Relaxed structures from a DFT study of one Pd atom on free-standing monolayer 1H-WSe2 with one Se vacancy in the upper face

They can include metastable forms and reference structures, such as a clean host or a free molecule. Learned potentials proposed many of the starting structures, and made any amorphous part.

A slab (PdSe53W27), relaxed in r2SCAN+rVV10:
81
Lattice="14.8463 8.5715 0 -14.8463 8.5715 0 0 0 17" pbc="T T F"
Pd -0.003 15.161 6.074
Se 0 0.143 7.267
Se -1.764 14.211 7.429
Se 1.761 14.214 7.428
Se -1.675 2.856 7.519
Se 1.674 2.857 7.519
Se -9.86 5.709 7.545
Se 9.857 5.709 7.545
Se -11.546 8.607 7.497
Se 11.544 8.606 7.496
Se -0.001 11.409 7.542
Se -4.957 2.866 7.573
Se 4.955 2.867 7.574
Se -6.59 5.716 7.592
Se -3.304 5.713 7.586
Se -0.001 5.72 7.564
Se 3.302 5.714 7.586
Se 6.588 5.716 7.592
Se -8.245 8.577 7.581
Se -4.953 8.565 7.598
Se -1.656 8.563 7.587
Se 1.654 8.563 7.586
Se 4.951 8.565 7.598
Se 8.243 8.577 7.58
Se -6.606 11.424 7.588
Se -3.315 11.403 7.566
Se 3.312 11.404 7.566
Se 6.604 11.424 7.587
W -0.001 15.366 8.973
W 1.542 0.889 9.093
W -11.552 6.697 9.149
W 11.55 6.696 9.149
W 13.302 9.459 9.092
W -3.294 3.79 9.232
W -0.001 3.773 9.184
W 3.293 3.791 9.233
W -8.253 6.67 9.243
W -1.647 6.652 9.247
W 1.645 6.653 9.247
W 8.251 6.67 9.243
W -9.923 9.53 9.221
W -0.001 9.527 9.238
W 9.921 9.529 9.221
W -4.944 12.389 9.232
W -1.639 12.383 9.194
W 1.636 12.384 9.193
W 4.942 12.389 9.232
W -6.596 3.808 9.253
W 6.594 3.809 9.254
W -4.944 6.66 9.264
W 4.942 6.661 9.264
W -6.605 9.523 9.258
W -3.3 9.524 9.255
W 3.298 9.525 9.254
W 6.603 9.524 9.258
Se -1.557 14.415 10.736
Se 1.555 14.416 10.736
Se -1.593 2.739 10.83
Se 1.592 2.74 10.831
Se -11.674 8.568 10.82
Se 11.672 8.568 10.82
Se -9.949 5.743 10.874
Se -6.609 5.715 10.92
Se -3.283 5.685 10.916
Se -0.001 5.658 10.89
Se 3.281 5.686 10.916
Se 6.607 5.715 10.92
Se 9.947 5.743 10.874
Se -8.285 8.575 10.907
Se -4.95 8.573 10.926
Se -1.642 8.567 10.911
Se 1.64 8.567 10.911
Se 4.947 8.574 10.926
Se 8.283 8.575 10.907
Se -9.917 11.414 10.908
Se -6.589 11.439 10.914
Se 6.587 11.439 10.913
Se 9.915 11.413 10.907
Se -3.275 11.462 10.894
Se -0.001 11.46 10.881
Se 3.273 11.463 10.893

A slab (PdSe53W27), relaxed in r2SCAN+rVV10:
81
Lattice="14.8463 8.5715 0 -14.8463 8.5715 0 0 0 17" pbc="T T F"
Pd 0.034 0.066 5.604
Se -0.001 0.001 7.883
Se -1.661 2.824 8.011
Se 1.658 2.823 8.011
Se -0.002 5.709 8.045
Se 9.899 5.715 8.045
Se -11.572 8.596 8.012
Se 11.568 8.595 8.011
Se -1.619 14.291 8.01
Se 1.616 14.292 8.01
Se 4.944 14.287 8.045
Se 4.948 2.857 8.057
Se -6.601 5.714 8.065
Se -3.302 5.706 8.06
Se 3.299 5.705 8.06
Se 6.597 5.714 8.065
Se -8.256 8.575 8.06
Se -4.951 8.57 8.072
Se -1.652 8.569 8.065
Se 1.649 8.569 8.065
Se 4.947 8.57 8.072
Se 8.252 8.575 8.06
Se -6.599 11.427 8.065
Se -3.294 11.43 8.06
Se -0.002 11.426 8.056
Se 3.291 11.43 8.06
Se 6.595 11.427 8.065
Se 9.895 11.428 8.056
W 1.546 0.892 9.627
W 13.298 9.464 9.625
W -0.002 15.355 9.623
W -3.288 3.786 9.712
W -0.002 3.766 9.675
W 3.285 3.786 9.713
W 6.595 3.807 9.728
W -8.261 6.67 9.722
W -4.947 6.659 9.732
W -1.649 6.653 9.721
W 1.646 6.653 9.722
W 4.944 6.659 9.732
W 8.258 6.67 9.722
W 11.582 6.687 9.675
W -9.925 9.523 9.713
W -6.607 9.523 9.732
W -3.297 9.529 9.732
W -0.002 9.525 9.727
W 3.294 9.529 9.732
W 6.604 9.523 9.732
W 9.922 9.523 9.713
W -4.941 12.388 9.721
W -1.638 12.402 9.712
W 1.635 12.402 9.712
W 4.938 12.388 9.721
W 8.248 12.379 9.728
W 3.261 15.258 9.675
Se -1.597 2.759 11.336
Se 1.594 2.76 11.337
Se -11.659 8.571 11.337
Se 11.656 8.571 11.337
Se -1.594 14.38 11.336
Se 1.591 14.38 11.336
Se 4.931 2.847 11.386
Se -6.609 5.714 11.391
Se -3.288 5.687 11.388
Se -0.002 5.665 11.367
Se 3.285 5.688 11.388
Se 6.606 5.714 11.391
Se 9.938 5.737 11.367
Se -8.278 8.572 11.388
Se -4.95 8.57 11.396
Se -1.648 8.562 11.391
Se 1.644 8.562 11.391
Se 4.947 8.57 11.396
Se 8.275 8.572 11.388
Se -6.594 11.435 11.391
Se -0.002 11.446 11.385
Se 6.591 11.435 11.391
Se 9.912 11.418 11.386
Se -3.285 11.452 11.387
Se 3.281 11.452 11.387
Se 4.905 14.309 11.367

A slab (PdSe53W27), relaxed in r2SCAN+rVV10:
81
Lattice="14.8463 8.5715 0 -14.8463 8.5715 0 0 0 17" pbc="T T F"
Se -0.001 0 6.733
Se -4.952 2.858 6.818
Se -1.661 2.855 6.771
Se 1.659 2.855 6.771
Se 4.95 2.858 6.818
Se -9.896 5.713 6.813
Se -6.598 5.715 6.824
Se -3.303 5.714 6.82
Se -0.001 5.716 6.813
Se 3.3 5.714 6.82
Se 6.596 5.715 6.824
Se 9.894 5.713 6.813
Se -11.544 8.581 6.771
Se -8.248 8.574 6.82
Se -4.95 8.571 6.831
Se -1.652 8.572 6.824
Se 1.65 8.572 6.824
Se 4.948 8.571 6.831
Se 8.246 8.574 6.82
Se 11.542 8.581 6.771
Se -6.599 11.427 6.824
Se -3.299 11.427 6.82
Se -0.001 11.426 6.818
Se 3.296 11.427 6.82
Se 6.597 11.427 6.824
Se -1.644 14.277 6.771
Se 1.642 14.278 6.771
W -1.625 0.937 8.406
W 1.623 0.937 8.406
W -0.001 15.267 8.406
W -6.599 3.809 8.488
W -3.291 3.799 8.475
W -0.001 3.782 8.45
W 3.288 3.799 8.475
W 6.597 3.81 8.488
W -11.572 6.68 8.45
W -8.253 6.67 8.485
W -4.948 6.663 8.492
W -1.652 6.662 8.485
W 1.649 6.662 8.484
W 4.946 6.662 8.492
W 8.251 6.67 8.485
W 11.57 6.68 8.45
W -9.913 9.521 8.475
W -6.604 9.525 8.493
W -3.297 9.527 8.492
W -0.001 9.524 8.488
W 3.295 9.527 8.492
W 6.601 9.525 8.492
W 9.911 9.52 8.475
W -4.945 12.383 8.485
W -1.646 12.394 8.475
W 1.644 12.395 8.475
W 4.943 12.383 8.484
Se -1.615 2.796 10.113
Se 1.612 2.796 10.113
Se -4.939 2.851 10.144
Se 4.937 2.851 10.144
Se -9.924 5.729 10.134
Se -0.001 5.685 10.134
Se 9.922 5.729 10.134
Se -11.619 8.57 10.113
Se 11.617 8.57 10.113
Se -0.001 11.44 10.144
Se -1.616 14.347 10.113
Se 1.614 14.348 10.113
Se -6.605 5.714 10.154
Se -3.293 5.698 10.151
Se 3.29 5.698 10.15
Se 6.603 5.714 10.154
Se -8.267 8.573 10.151
Se -4.95 8.571 10.157
Se -1.648 8.566 10.154
Se 1.646 8.567 10.154
Se 4.948 8.571 10.157
Se 8.265 8.573 10.15
Se -6.597 11.433 10.154
Se -3.29 11.443 10.151
Se 3.288 11.443 10.15
Se 6.594 11.433 10.154
Pd -0.001 -0.001 10.267

A slab (PdSe53W27), relaxed in r2SCAN+rVV10:
81
Lattice="14.8463 8.5715 0 -14.8463 8.5715 0 0 0 17" pbc="T T F"
Se 14.291 8.251 6.351
Se 11.308 8.513 6.936
Se -1.82 14.108 6.937
Se -1.615 2.823 7.053
Se 1.666 3.034 7.13
Se 9.73 5.618 7.062
Se 3.284 5.903 7.125
Se -11.385 8.498 7.129
Se -8.092 8.464 7.125
Se 8.151 8.542 7.123
Se -3.374 11.36 7.123
Se -0.02 11.44 7.113
Se 9.897 11.406 7.113
Se 1.637 14.334 7.052
Se -9.835 5.686 7.175
Se -6.543 5.657 7.175
Se -3.27 5.679 7.156
Se 6.497 5.666 7.189
Se 0.006 5.783 7.174
Se -4.916 8.518 7.19
Se -1.651 8.578 7.161
Se 1.627 8.648 7.175
Se 4.919 8.627 7.19
Se -6.691 11.365 7.189
Se 6.603 11.425 7.161
Se 3.283 11.472 7.156
Se 4.805 2.774 7.363
Pd -13.789 9.18 7.892
W 13.145 9.218 8.429
W -0.291 15.347 8.43
W 11.436 6.603 8.617
W 9.85 9.482 8.744
W -1.71 12.361 8.744
W -3.262 3.718 8.762
W -0.005 3.834 8.793
W -4.902 6.603 8.847
W 8.18 6.638 8.794
W -1.65 6.677 8.83
W -3.291 9.508 8.834
W 6.588 9.54 8.834
W -0.029 9.581 8.825
W 3.267 9.596 8.847
W -5.008 12.337 8.794
W 8.283 12.328 8.825
W 4.957 12.376 8.83
W 1.589 12.459 8.762
W 3.318 15.223 8.792
W 6.555 3.785 8.887
W 3.211 4.204 8.922
W -8.159 6.616 8.861
W 4.916 6.734 8.871
W 1.65 6.769 8.861
W -9.6 9.251 8.922
W -6.556 9.462 8.871
W 2.922 1.687 8.994
Se -1.559 2.527 10.266
Se 11.616 8.476 10.28
Se -1.698 14.393 10.281
Se 1.409 14.53 10.266
Se 9.885 5.707 10.404
Se 4.869 2.812 10.521
Se -6.526 5.623 10.518
Se -3.243 5.601 10.478
Se -0.022 5.734 10.481
Se 6.575 5.718 10.516
Se -4.877 8.517 10.518
Se 8.255 8.544 10.464
Se -1.644 8.585 10.504
Se 1.606 8.68 10.518
Se 4.937 8.661 10.518
Se 9.961 11.345 10.453
Se -6.607 11.407 10.516
Se -3.32 11.449 10.464
Se 6.613 11.427 10.504
Se -0.041 11.526 10.453
Se 3.229 11.534 10.478
Se 4.955 14.257 10.481
Se 1.614 3.061 10.609
Se 3.287 5.954 10.649
Se -11.388 8.44 10.609
Se -8.046 8.441 10.649

A slab (PdSe53W27), relaxed in r2SCAN+rVV10:
81
Lattice="14.8463 8.5715 0 -14.8463 8.5715 0 0 0 17" pbc="T T F"
Se -0.576 16.68 6.378
Se -1.75 2.888 6.895
Se 1.915 3.134 6.896
Se 11.223 8.47 6.891
Se -11.316 8.587 6.996
Se -1.812 14.1 6.996
Se -3.295 5.724 7.132
Se 0.026 5.837 7.052
Se 9.846 11.428 7.112
Se -5.085 14.194 7.103
Se 1.629 14.352 7.075
Se -9.873 5.729 7.185
Se -6.582 5.711 7.184
Se 6.57 5.721 7.19
Se 3.365 5.801 7.173
Se -4.919 8.548 7.199
Se -8.15 8.56 7.192
Se -1.638 8.595 7.171
Se 1.666 8.624 7.177
Se 4.923 8.618 7.202
Se 8.132 8.566 7.153
Se -9.788 11.438 7.187
Se -6.59 11.39 7.194
Se -3.329 11.366 7.163
Se 0.013 11.44 7.158
Se 6.582 11.444 7.182
Se 3.293 11.474 7.177
Pd 0.294 1.442 7.439
W 12.965 9.187 8.414
W -0.243 15.307 8.488
W 0.073 3.878 8.59
W -3.286 3.756 8.721
W 11.445 6.62 8.664
W 3.386 3.859 8.808
W -4.914 6.637 8.847
W -1.618 6.654 8.791
W 1.657 6.693 8.81
W 8.216 6.664 8.826
W -11.544 6.808 8.772
W -12.697 9.545 8.76
W -9.809 9.506 8.848
W 9.846 9.492 8.753
W 0.009 9.55 8.838
W -4.954 12.352 8.836
W -1.68 12.36 8.794
W 4.942 12.398 8.848
W 8.254 12.371 8.833
W 1.633 12.473 8.796
W -8.213 6.67 8.857
W 4.961 6.716 8.872
W -6.543 9.507 8.88
W -3.282 9.507 8.86
W 3.284 9.58 8.864
W 6.569 9.552 8.861
W -8.202 12.394 8.869
Se -1.527 2.571 10.119
Se 11.574 8.498 10.346
Se -1.679 14.396 10.329
Se 1.447 14.55 10.291
Se 1.672 2.863 10.352
Se -3.229 5.611 10.449
Se 0.016 5.634 10.417
Se 9.962 11.389 10.435
Se -6.567 5.688 10.517
Se 3.303 5.737 10.499
Se 6.61 5.738 10.533
Se 9.903 5.718 10.454
Se -9.945 5.754 10.47
Se -4.895 8.527 10.537
Se -1.617 8.54 10.496
Se -8.184 8.556 10.54
Se 1.64 8.583 10.507
Se 4.928 8.623 10.541
Se 8.253 8.581 10.487
Se -9.858 11.443 10.506
Se -6.562 11.423 10.54
Se -3.281 11.435 10.51
Se 0.006 11.495 10.476
Se 3.252 11.524 10.506
Se 6.602 11.457 10.521
Se -11.445 8.547 10.622

A slab (PdSe53W27), relaxed in r2SCAN+rVV10:
81
Lattice="14.8463 8.5715 0 -14.8463 8.5715 0 0 0 17" pbc="T T F"
Pd 0.004 2.128 5.931
Se 0.005 0.007 7.477
Se -1.666 2.816 7.66
Se 1.676 2.816 7.659
Se -9.892 5.71 7.712
Se -6.595 5.713 7.739
Se -3.301 5.705 7.73
Se 0.005 5.705 7.704
Se 3.311 5.705 7.73
Se 6.606 5.713 7.739
Se -11.559 8.59 7.673
Se -8.249 8.573 7.732
Se -4.946 8.568 7.744
Se -1.647 8.564 7.735
Se 1.657 8.564 7.735
Se 4.956 8.568 7.744
Se 8.26 8.574 7.732
Se 11.569 8.591 7.673
Se -9.883 11.428 7.726
Se -6.59 11.424 7.737
Se -3.288 11.425 7.729
Se 0.005 11.418 7.721
Se 3.298 11.425 7.729
Se 6.601 11.424 7.738
Se 9.893 11.428 7.726
Se -4.944 14.281 7.712
Se -1.618 14.282 7.673
Se 1.628 14.282 7.673
W 0.005 3.767 9.332
W -11.577 6.683 9.338
W -13.311 9.443 9.273
W 13.321 9.444 9.273
W -3.259 15.254 9.338
W 0.005 15.363 9.271
W -3.3 3.789 9.386
W 3.31 3.789 9.386
W -1.641 6.646 9.389
W 1.651 6.646 9.389
W -8.258 6.667 9.393
W -4.941 6.66 9.405
W 4.952 6.66 9.405
W 8.268 6.667 9.393
W -9.922 9.524 9.381
W -6.601 9.521 9.405
W -3.291 9.525 9.403
W 0.005 9.52 9.395
W 3.302 9.525 9.403
W 6.611 9.521 9.405
W 9.932 9.524 9.381
W -8.241 12.376 9.401
W -4.932 12.386 9.392
W -1.629 12.396 9.377
W 1.64 12.396 9.377
W 4.942 12.386 9.392
W 8.251 12.376 9.401
Se -1.591 2.747 10.98
Se 1.602 2.747 10.98
Se 0.005 5.655 11.032
Se -11.666 8.569 10.995
Se 11.676 8.569 10.995
Se -4.897 14.307 11.037
Se 4.907 14.307 11.037
Se -1.579 14.382 10.991
Se 1.589 14.382 10.991
Se -6.605 5.713 11.063
Se -3.282 5.686 11.061
Se 3.293 5.686 11.061
Se 6.615 5.713 11.063
Se -8.277 8.571 11.058
Se -4.944 8.569 11.069
Se -1.64 8.555 11.059
Se 1.651 8.555 11.059
Se 4.955 8.569 11.069
Se 8.287 8.571 11.058
Se -9.904 11.415 11.061
Se -6.584 11.433 11.064
Se -3.274 11.449 11.057
Se 0.005 11.442 11.052
Se 3.285 11.449 11.057
Se 6.594 11.433 11.064
Se 9.914 11.415 11.061

A slab (PdSe53W27), relaxed in r2SCAN+rVV10:
81
Lattice="14.8463 8.5715 0 -14.8463 8.5715 0 0 0 17" pbc="T T F"
Se 3.273 5.894 6.744
Se -8.105 8.459 6.744
Se -1.704 2.89 6.77
Se 1.582 3.039 6.774
Se -6.564 5.648 6.835
Se -3.318 5.707 6.834
Se 6.541 5.672 6.849
Se 9.859 5.692 6.848
Se -0.041 5.799 6.818
Se -11.424 8.423 6.774
Se 8.22 8.531 6.835
Se -1.683 8.595 6.832
Se 1.609 8.635 6.835
Se 11.507 8.552 6.783
Se -6.664 11.401 6.849
Se -3.348 11.425 6.835
Se -0.046 11.435 6.831
Se 3.283 11.416 6.834
Se 6.602 11.389 6.832
Se 9.88 11.386 6.831
Se 1.651 14.223 6.77
Se 5.001 14.209 6.818
Se -1.687 14.262 6.783
Se 4.784 2.762 6.905
Se -4.932 8.554 6.85
Se 4.941 8.595 6.85
Se 0.139 0.081 7.096
W 13.117 9.559 8.415
W -0.01 15.152 8.415
W 2.822 1.63 8.452
W -3.319 3.784 8.487
W 6.513 3.761 8.503
W -0.134 3.89 8.461
W 3.16 4.159 8.482
W -8.196 6.609 8.501
W -4.948 6.638 8.511
W 8.198 6.638 8.507
W -1.68 6.698 8.5
W 1.625 6.742 8.501
W 4.91 6.691 8.511
W 11.545 6.666 8.485
W -9.664 9.229 8.482
W -6.597 9.479 8.511
W -3.311 9.534 8.513
W 3.274 9.539 8.511
W 6.601 9.509 8.513
W 9.881 9.474 8.495
W -0.045 9.552 8.505
W 4.96 12.34 8.5
W 8.249 12.329 8.505
W -4.999 12.353 8.507
W -1.702 12.392 8.495
W 1.618 12.377 8.487
W 3.302 15.082 8.461
Pd 0.716 0.414 9.429
Se 4.748 2.742 10.053
Se 11.585 8.556 10.146
Se -1.645 14.327 10.146
Se -1.668 2.81 10.153
Se 1.532 2.968 10.187
Se -6.572 5.647 10.179
Se -3.304 5.687 10.167
Se 6.542 5.666 10.167
Se 9.88 5.705 10.151
Se -0.044 5.762 10.159
Se -11.51 8.415 10.187
Se 8.241 8.534 10.179
Se -4.934 8.552 10.176
Se -1.676 8.587 10.182
Se 1.604 8.629 10.179
Se 4.939 8.594 10.176
Se -6.669 11.404 10.167
Se -3.336 11.442 10.179
Se 3.273 11.438 10.167
Se 6.598 11.399 10.182
Se 9.897 11.378 10.163
Se -0.044 11.454 10.163
Se 4.968 14.225 10.159
Se 1.6 14.294 10.153
Se 3.254 5.871 10.256
Se -8.135 8.455 10.256
